Relaxed point defects in PbBi2S4 (R-3m)

Each is one defect in a periodic cell, named by the atoms that it adds and removes. Nearby atoms may have rearranged, and its site needn't be the most stable one. Unless it was free, the lattice is the bulk crystal's, which may come from another functional.

One Bi vacancy (Bi17Pb9S36, net moment 1 μB), relaxed in r2SCAN:
62
Lattice="6.1209 10.6017 0 -12.2418 0 0 -8.1612 -9.4238 13.1476" pbc="T T T"
Pb -4.086 0.047 0.013
Pb -10.214 3.491 0.016
Pb -6.159 3.577 0.014
Pb 4.081 7.099 0.016
Pb -12.239 0.008 0.105
Pb -8.228 0.015 0.12
Pb -4.11 7.135 0.102
S -10.243 1.284 1.748
S -6.24 8.219 1.688
S -1.933 8.191 1.701
S -6.156 1.219 1.847
S -2.089 1.22 1.818
S -4.127 4.738 1.833
S -8.145 4.799 1.854
S -0.046 4.547 1.988
S 2.199 8.373 1.973
Bi -2.145 -1.251 3.618
Bi -4.097 2.392 3.648
Bi -0.024 2.551 3.645
Bi -6.273 5.818 3.572
Bi -8.195 2.251 3.733
Bi 1.972 5.931 3.749
Bi -2.107 6.033 3.701
Bi -6.259 -1.057 3.774
S -10.636 -1.684 4.286
S -4.075 0.006 5.032
S -6.165 3.584 5.019
S -2.067 3.645 5.037
S -14.359 -3.541 5.072
S -6.189 -3.489 5.117
S -10.26 3.596 5.095
S -10.311 -3.44 5.184
S -8.02 0.156 5.223
S -12.263 -2.325 8.144
S -8.205 -2.308 8.11
S -4.066 -2.322 8.123
S -10.209 1.213 8.143
S -2.029 1.193 8.147
S -6.12 1.263 8.128
S -8.113 4.7 8.114
S -4.133 4.741 8.113
S -0.007 4.705 8.121
Bi -16.375 -4.661 9.532
Bi -12.263 -4.697 9.484
Bi -8.152 -4.676 9.505
Bi -10.207 -1.153 9.526
Bi -6.122 -1.176 9.513
Bi -8.159 2.403 9.483
Bi -4.101 2.38 9.505
Bi -14.297 -1.15 9.565
Bi -12.253 2.389 9.557
S -6.121 -3.518 11.187
S -16.348 -7.034 11.408
S -12.241 -7.046 11.405
S -8.155 -6.994 11.406
S -14.31 -3.519 11.388
S -10.135 -3.482 11.421
S -8.165 -0.053 11.428
S -12.262 0.03 11.414
S -4.127 0.049 11.36
Pb -10.253 -5.89 13.135
Pb -8.225 -2.291 13.079
